Relaxed structures: P-3m1 Pr2O2Se(01-11) on I-42d CuInS2(101)

3 cells of Pr2O2Se(01-11) on 3 of CuInS2(101), with [1-101] along [1-3-1]; the film is strained by +4.5% and +2.5% in the plane and −1.9% along its normal. The learned potential PET-MAD placed the film on the substrate, for up to three pairs of terminations. DFT then relaxed up to 6 Å on each side of the interface, with the rest of the substrate held and the rest of the film rigid, and the same atoms of each slab alone.

The interface (30 Cu, 30 In, 36 O, 36 Pr, 60 S and 18 Se atoms), relaxed in r2SCAN+rVV10:
210
Lattice="8.2456 6.1944 0 -8.2456 6.1944 0 0 0 56" pbc="T T F"
S 1.465 2.058 6.933
S -1.284 8.253 6.933
S 4.213 8.253 6.933
Cu -0.006 0.662 7.57
Cu -2.754 6.857 7.57
Cu 2.743 6.857 7.57
Cu 0.31 3.42 8.221
Cu -2.439 9.614 8.221
Cu 3.059 9.614 8.221
S -4.255 5.568 8.4
S 1.242 5.568 8.4
S 6.739 5.568 8.4
In -5.601 7.635 8.981
In -0.104 7.635 8.981
In 5.393 7.635 8.981
S -1.273 3.237 9.764
S 4.224 3.237 9.764
S 1.476 9.432 9.764
In -2.747 5.154 10.349
In 2.75 5.154 10.349
In 0.001 11.348 10.349
S -6.851 7.053 11.088
S -1.354 7.053 11.088
S 4.143 7.053 11.088
Cu 0.013 2.629 11.571
Cu -2.736 8.823 11.571
Cu 2.762 8.823 11.571
S -4.282 4.486 12.183
S 1.215 4.486 12.183
S -1.534 10.68 12.183
Cu -5.497 6.339 12.798
Cu 0 6.339 12.798
Cu 5.497 6.339 12.798
S -1.374 1.927 13.271
S -4.123 8.122 13.271
S 1.374 8.122 13.271
In -2.748 3.852 14.03
In 2.748 3.852 14.03
In 0 10.046 14.03
S -6.712 5.705 14.646
S -1.215 5.705 14.646
S 4.282 5.705 14.646
In 0 1.364 15.262
In -2.748 7.559 15.262
In 2.748 7.559 15.262
S -4.123 3.289 16.02
S 1.374 3.289 16.02
S -1.374 9.483 16.02
Cu -5.497 5.071 16.493
Cu 0 5.071 16.493
Cu 5.497 5.071 16.493
S -4.282 6.925 17.109
S 1.215 6.925 17.109
S 6.712 6.925 17.109
Cu -2.748 2.584 17.725
Cu 2.748 2.584 17.725
Cu 0 8.778 17.725
S -1.374 4.367 18.198
S 4.123 4.367 18.198
S 1.374 10.561 18.198
In 0 0.097 18.956
In -2.748 6.291 18.956
In 2.749 6.291 18.956
S 1.534 1.95 19.572
S -1.215 8.144 19.572
S 4.282 8.144 19.572
In 0 3.803 20.188
In -2.748 9.998 20.188
In 2.748 9.998 20.188
S -4.123 5.728 20.947
S 1.374 5.728 20.947
S 6.871 5.728 20.947
Cu -5.497 7.51 21.419
Cu 0 7.51 21.419
Cu 5.497 7.51 21.419
S -1.534 3.17 22.035
S 3.963 3.17 22.035
S 1.215 9.364 22.035
Cu -2.748 5.023 22.651
Cu 2.748 5.023 22.651
Cu 0 11.217 22.651
S -6.871 6.806 23.124
S -1.374 6.806 23.124
S 4.123 6.806 23.124
In 0 2.536 23.883
In -2.748 8.73 23.883
In 2.748 8.73 23.883
S -3.963 4.389 24.498
S 1.534 4.389 24.498
S -1.215 10.584 24.498
In -5.497 6.243 25.114
In 0 6.243 25.114
In 5.497 6.243 25.114
S -1.367 1.985 25.884
S -4.122 8.147 25.863
S 1.348 8.179 25.861
Cu 0.048 10.014 26.342
Cu 2.758 3.749 26.373
Cu -2.775 3.762 26.443
S 3.884 5.705 26.886
S -1.413 5.542 27.04
S -7.003 5.649 26.995
Cu 0.071 1.36 27.619
Cu -2.811 7.313 27.567
Cu 2.55 7.435 27.688
S -1.494 9.214 27.847
S 3.866 9.313 28.004
S 1.56 3.012 28.202
In 5.605 5.104 28.566
In 0.33 5.07 28.831
In -2.282 2.798 29.127
In -5.66 5.026 29.056
S 7.086 6.899 29.438
S -3.834 6.648 29.494
S 1.423 7.068 29.658
In -0.496 8.653 30.005
In 3.196 2.499 30.14
S 4.194 4.678 30.442
S -1.129 4.267 30.738
S 0.825 10.674 30.666
O -1.308 8.388 31.882
O 6.759 6.291 32.683
Se -5.186 8.318 32.724
Se -4.755 4.261 32.847
Pr -2.401 6.264 32.88
Pr -2.412 10.481 32.892
Pr -2.422 2.202 33.069
Se 3.289 6.371 33.078
Pr -7.491 6.217 33.21
Pr 1.04 8.444 33.159
Pr 0.723 4.305 33.379
O -1.563 4.32 33.831
O -0.163 6.562 33.823
O -0.106 2.106 33.936
O -0.196 10.309 33.946
O -2.982 6.495 35.138
O 5.279 4.2 35.186
O 5.295 8.335 35.314
Pr -3.927 4.295 35.832
Pr 4.226 6.307 35.918
Pr -4.046 8.416 35.943
Se -6.473 6.316 36.025
Se 1.726 4.263 36.081
Se 1.766 8.42 36.054
Pr -0.724 2.217 36.226
Pr -0.76 6.345 36.152
Pr -0.724 10.422 36.245
O 6.461 6.289 36.94
O -1.808 4.319 36.957
O -1.826 8.384 36.952
O -4.508 4.267 38.249
O 3.737 6.332 38.249
O -4.508 8.396 38.249
Pr 2.627 4.294 38.985
Pr -5.619 6.359 38.985
Pr 2.627 8.424 38.985
Se 0.157 2.206 39.126
Se 0.157 6.336 39.126
Se 0.157 10.465 39.126
Pr -2.315 4.253 39.269
Pr 5.931 6.318 39.269
Pr -2.315 8.383 39.269
O 4.823 4.279 40.008
O -3.422 6.344 40.008
O 4.823 8.409 40.008
O 2.127 4.267 41.318
O -6.119 6.332 41.318
O 2.127 8.396 41.318
Pr 1.016 2.23 42.053
Pr 1.016 6.359 42.053
Pr 1.016 10.489 42.053
Se -1.453 4.271 42.194
Se 6.792 6.336 42.194
Se -1.453 8.4 42.194
Pr 4.321 4.253 42.338
Pr -3.925 6.318 42.338
Pr 4.321 8.383 42.338
O -5.033 4.279 43.076
O 3.213 6.344 43.076
O -5.033 8.409 43.076
O 0.516 2.202 44.386
O 0.517 6.332 44.386
O 0.516 10.461 44.386
Pr -0.571 4.274 45.098
Pr 7.675 6.339 45.098
Pr -0.571 8.404 45.098
Se 5.188 4.27 45.286
Se -3.058 6.335 45.286
Se 5.188 8.4 45.286
Pr 2.731 2.199 45.474
Pr -5.515 4.264 45.474
Pr 2.731 6.329 45.474
O 1.616 4.271 46.187
O -6.629 6.336 46.187
O 1.617 8.401 46.187
O -1.112 4.274 47.392
O 7.133 6.339 47.392
O -1.112 8.404 47.392
Pr -2.133 2.215 48.139
Pr -2.133 6.344 48.139
Pr -2.133 10.474 48.139
Se -4.605 4.275 48.517
Pr 1.084 4.272 48.504
Pr -7.162 6.337 48.504
Se 3.64 6.339 48.517
Se -4.605 8.404 48.517
Pr 1.084 8.402 48.504
O 0.025 2.211 48.986
O 0.025 6.341 48.986
O 0.025 10.47 48.986

The strained slab of P-3m1 Pr2O2Se(01-11) alone (36 O, 36 Pr and 18 Se atoms), relaxed in r2SCAN+rVV10:
90
Lattice="8.2456 6.1944 0 -8.2456 6.1944 0 0 0 30.24" pbc="T T F"
O -1.227 4.265 6.866
O 7.019 6.33 6.865
O -1.227 8.394 6.866
Se -4.862 4.265 7.306
Se 3.384 6.33 7.306
Se -4.862 8.395 7.306
Pr -2.262 2.2 7.353
Pr -2.262 6.329 7.353
Pr -2.262 10.459 7.353
Pr 0.951 4.265 7.725
Pr -7.294 6.33 7.725
Pr 0.951 8.394 7.725
O -0.076 2.2 8.447
O -0.076 6.33 8.447
O -0.075 10.459 8.447
O -2.853 2.199 9.634
O 5.392 4.264 9.634
O -2.854 6.329 9.634
Pr -3.952 4.266 10.321
Pr 4.293 6.33 10.321
Pr -3.952 8.395 10.321
Se 1.827 4.265 10.543
Se -6.419 6.33 10.543
Se 1.827 8.395 10.543
Pr -0.66 2.198 10.713
Pr -0.66 6.327 10.713
Pr -0.66 10.457 10.713
O -1.746 4.262 11.393
O 6.5 6.327 11.393
O -1.746 8.391 11.393
O -4.43 4.264 12.71
O 3.815 6.329 12.71
O -4.43 8.394 12.71
Pr 2.705 4.292 13.446
Pr -5.541 6.356 13.446
Pr 2.705 8.421 13.446
Se 0.235 2.204 13.587
Se 0.235 6.333 13.587
Se 0.236 10.463 13.587
Pr -2.236 4.251 13.73
Pr 6.009 6.316 13.73
Pr -2.236 8.38 13.73
O 4.902 4.276 14.469
O -3.344 6.341 14.469
O 4.902 8.406 14.469
O 2.205 4.264 15.779
O -6.04 6.329 15.779
O 2.205 8.394 15.779
Pr 1.095 2.227 16.514
Pr 1.095 6.356 16.514
Pr 1.095 10.486 16.514
Se -1.375 4.268 16.655
Se 6.871 6.333 16.655
Se -1.375 8.398 16.655
Pr 4.399 4.251 16.798
Pr -3.846 6.316 16.798
Pr 4.399 8.38 16.798
O -4.954 4.276 17.537
O 3.292 6.341 17.537
O -4.954 8.406 17.537
O 0.595 2.199 18.847
O 0.595 6.329 18.847
O 0.595 10.458 18.847
Pr -0.492 4.272 19.558
Pr 7.753 6.337 19.558
Pr -0.492 8.401 19.558
Se 5.266 4.268 19.747
Se -2.979 6.332 19.747
Se 5.266 8.397 19.747
Pr 2.809 2.196 19.935
Pr -5.436 4.261 19.935
Pr 2.809 6.326 19.935
O 1.695 4.269 20.648
O -6.551 6.333 20.648
O 1.695 8.398 20.648
O -1.034 4.271 21.852
O 7.212 6.336 21.852
O -1.034 8.401 21.852
Pr -2.055 2.212 22.6
Pr -2.055 6.342 22.6
Pr -2.055 10.471 22.6
Se -4.527 4.272 22.977
Pr 1.162 4.269 22.965
Pr -7.084 6.334 22.965
Se 3.719 6.337 22.977
Se -4.527 8.402 22.977
Pr 1.162 8.399 22.965
O 0.104 2.208 23.447
O 0.104 6.338 23.447
O 0.104 10.467 23.447

The interface (30 Cu, 30 In, 36 O, 36 Pr, 60 S and 18 Se atoms), relaxed in r2SCAN+rVV10:
210
Lattice="8.2456 6.1944 0 -8.2456 6.1944 0 0 0 56" pbc="T T F"
S -4.144 5.666 6.927
S 1.353 5.666 6.927
S 6.85 5.666 6.927
S -1.138 3.288 8.128
S 4.359 3.288 8.128
S 1.611 9.483 8.128
In -5.107 7.411 8.212
In 0.39 7.411 8.212
In 5.887 7.411 8.212
In -2.731 5.019 8.793
In 2.766 5.019 8.793
In 0.017 11.214 8.793
S -6.98 7.021 9.71
S -1.483 7.021 9.71
S 4.014 7.021 9.71
Cu -0.102 2.672 10.067
Cu -2.851 8.867 10.067
Cu 2.646 8.867 10.067
S -4.26 4.461 10.712
S 1.237 4.461 10.712
S -1.512 10.655 10.712
Cu -5.479 6.309 11.314
Cu 0.018 6.309 11.314
Cu 5.515 6.309 11.314
S -1.388 1.922 11.823
S -4.137 8.117 11.823
S 1.36 8.117 11.823
In -2.748 3.852 12.571
In 2.748 3.852 12.571
In 0 10.046 12.571
S -6.712 5.705 13.187
S -1.215 5.705 13.187
S 4.282 5.705 13.187
In 0 1.364 13.803
In -2.748 7.559 13.803
In 2.748 7.559 13.803
S -4.123 3.289 14.562
S 1.374 3.289 14.562
S -1.374 9.483 14.562
Cu -5.497 5.071 15.034
Cu 0 5.071 15.034
Cu 5.497 5.071 15.034
S -4.282 6.925 15.65
S 1.215 6.925 15.65
S 6.712 6.925 15.65
Cu -2.748 2.584 16.266
Cu 2.748 2.584 16.266
Cu 0 8.778 16.266
S -1.374 4.367 16.739
S 4.123 4.367 16.739
S 1.374 10.561 16.739
In 0 0.097 17.498
In -2.748 6.291 17.498
In 2.749 6.291 17.498
S 1.534 1.95 18.113
S -1.215 8.144 18.113
S 4.282 8.144 18.113
In 0 3.803 18.729
In -2.748 9.998 18.729
In 2.748 9.998 18.729
S -4.123 5.728 19.488
S 1.374 5.728 19.488
S 6.871 5.728 19.488
Cu -5.497 7.51 19.961
Cu 0 7.51 19.961
Cu 5.497 7.51 19.961
S -1.534 3.17 20.577
S 3.963 3.17 20.577
S 1.215 9.364 20.577
Cu -2.748 5.023 21.192
Cu 2.748 5.023 21.192
Cu 0 11.217 21.192
S -6.871 6.806 21.665
S -1.374 6.806 21.665
S 4.123 6.806 21.665
In 0 2.536 22.424
In -2.748 8.73 22.424
In 2.748 8.73 22.424
S -3.963 4.389 23.04
S 1.534 4.389 23.04
S -1.215 10.584 23.04
In -5.497 6.243 23.655
In 0 6.243 23.655
In 5.497 6.243 23.655
S -1.374 1.972 24.414
S -4.123 8.167 24.414
S 1.374 8.167 24.414
Cu -2.748 3.755 24.887
Cu 2.748 3.755 24.887
Cu 0 9.95 24.887
S -7.031 5.609 25.503
S -1.534 5.609 25.503
S 3.963 5.609 25.503
Cu -0.018 1.25 26.125
Cu -2.735 7.471 26.099
Cu 2.759 7.479 26.137
S 1.321 3.075 26.513
S 4.183 9.224 26.638
S -1.374 9.252 26.602
In 5.599 5.056 27.277
In -5.533 4.906 27.386
In -0.011 4.971 27.373
S -3.975 6.784 27.902
S 1.397 6.942 27.931
S 7.161 6.817 28.072
In 2.774 2.52 28.442
In -2.658 2.486 28.636
In -0.216 8.688 28.741
S 3.964 4.648 29.077
Cu 3.033 6.7 29.384
S -1.329 4.464 29.468
S 1.444 10.435 29.45
Cu -7.731 6.273 29.61
Cu -2.578 6.338 29.6
S 1.554 1.867 30.391
S -1.723 8.155 30.588
Cu -3.219 9.745 30.619
S 4.335 8.022 30.657
Cu 0.246 3.662 30.808
Cu 2.136 8.666 30.753
O -3.746 6.073 32.336
O 4.48 3.981 32.427
Se 1.073 8.144 32.791
Pr -4.798 8.059 32.891
Pr -4.724 4.052 33.028
Se 0.907 4.152 32.985
Se -7.362 6.008 32.984
Pr 3.514 6.09 33.014
Pr -1.532 6.139 33.127
Pr -1.471 10.127 33.255
Pr -1.605 1.924 33.414
O 4.349 8.14 33.791
O -2.454 4.155 33.931
O 5.776 5.917 33.951
O -2.536 8.115 33.977
O -5.309 8.126 35.203
O -5.3 4.097 35.285
O 2.94 5.981 35.269
Pr 1.874 3.986 35.948
Pr -6.393 6.087 35.932
Pr 1.988 8.139 35.881
Se -0.559 6.108 36.04
Se -0.621 1.95 36.111
Se -0.578 10.159 36.083
Pr -3.066 4.013 36.235
Pr 5.165 6.066 36.244
Pr -3.069 8.118 36.265
O 4.094 3.987 36.967
O -4.142 6.08 36.969
O 4.099 8.13 36.987
O 1.398 4.005 38.273
O -6.847 6.069 38.273
O 1.398 8.134 38.273
Pr 0.288 1.967 39.009
Pr 0.288 6.097 39.009
Pr 0.288 10.226 39.009
Se -2.182 4.009 39.15
Se 6.064 6.073 39.15
Se -2.182 8.138 39.15
Pr 3.592 3.991 39.293
Pr -4.653 6.056 39.293
Pr 3.592 8.121 39.293
O 2.485 1.952 40.032
O 2.485 6.081 40.032
O 2.485 10.211 40.032
O -0.212 1.94 41.342
O -0.212 6.069 41.342
O -0.212 10.199 41.342
Pr -1.323 4.032 42.077
Pr 6.923 6.097 42.077
Pr -1.322 8.162 42.077
Se 4.454 4.009 42.218
Se -3.792 6.073 42.218
Se 4.454 8.138 42.218
Pr 1.982 1.926 42.361
Pr 1.982 6.056 42.361
Pr 1.982 10.186 42.361
O 0.874 4.017 43.1
O -7.371 6.081 43.1
O 0.874 8.146 43.1
O -1.822 4.005 44.41
O 6.423 6.069 44.41
O -1.822 8.134 44.41
Pr 5.336 4.012 45.121
Pr -2.909 6.077 45.121
Pr 5.336 8.142 45.121
Se 2.849 6.073 45.31
Se -5.396 8.138 45.31
Se 2.849 10.202 45.31
Pr 0.392 4.002 45.498
Pr -7.854 6.066 45.498
Pr 0.392 8.131 45.498
O -0.722 1.944 46.211
O -0.722 6.074 46.211
O -0.722 10.203 46.211
O 4.795 4.012 47.415
O -3.451 6.077 47.415
O 4.795 8.141 47.415
Pr -4.472 4.017 48.163
Pr 3.774 6.082 48.163
Pr -4.472 8.147 48.163
Pr -1.255 1.945 48.528
Se 1.302 4.012 48.54
Se -6.944 6.077 48.54
Pr -1.255 6.075 48.528
Se 1.302 8.142 48.54
Pr -1.255 10.204 48.528
O -2.313 4.013 49.01
O 5.932 6.078 49.01
O -2.313 8.143 49.01
